Relaxed point defects in GeSi3 (R-3m)

Each is one defect in a periodic cell, named by the atoms that it adds and removes. Nearby atoms may have rearranged, and its site needn't be the most stable one. Unless it was free, the lattice is the bulk crystal's, which may come from another functional.

One interstitial Si atom (Ge12Si37, charge +2), loosely relaxed in r2SCAN:
49
Lattice="0 -8.9727 -3.1711 7.7706 4.4863 -3.1711 3.8853 -6.7295 9.5134" pbc="T T T"
Ge 7.766 -4.492 -5.066
Si 5.813 -5.611 -4.276
Si 7.809 -2.229 -4.294
Si 3.867 -8.989 -1.925
Si 1.943 -5.607 -1.934
Si 5.848 -5.594 -1.919
Si 7.763 -2.267 -1.932
Ge 3.878 -2.232 -1.899
Si 5.791 1.138 -1.843
Ge 3.892 -6.733 -1.159
Si 7.785 -6.702 -1.16
Ge 7.759 -0.006 -1.161
Si 1.958 -10.109 -1.137
Si 1.945 -3.409 -1.125
Si 5.837 -3.371 -1.139
Si 3.87 0.017 -1.108
Si 1.925 -10.091 1.212
Si 5.852 -10.08 1.224
Si 7.755 -6.77 1.198
Si 1.935 -3.348 1.23
Si 5.691 -3.283 1.194
Si 9.739 -3.338 1.199
Ge 3.875 -6.723 1.263
Ge 7.76 -0.003 1.263
Ge 3.888 -11.217 1.962
Si 1.921 -7.883 2.011
Si 5.835 -7.859 2.018
Si 9.706 -7.937 2.012
Si 3.851 -4.464 2.035
Ge 7.653 -4.434 1.965
Si 5.795 -1.105 2.043
Si 9.731 -1.137 2.022
Si 7.767 -11.16 2.058
Si 9.736 -5.559 2.822
Ge 3.945 -11.257 4.386
Si 7.786 -11.247 4.406
Si 9.76 -7.876 4.42
Si 5.903 -7.807 4.36
Si 3.88 -4.517 4.391
Si 9.709 -1.182 4.365
Ge 7.729 -4.458 4.479
Si 5.886 -12.37 5.228
Ge 7.796 -8.988 5.188
Si 3.987 -8.92 5.166
Si 5.778 -5.625 5.225
Si 9.744 -5.627 5.293
Si 3.926 -8.99 7.593
Si 5.858 -5.6 7.574
Ge 3.902 -6.728 8.366
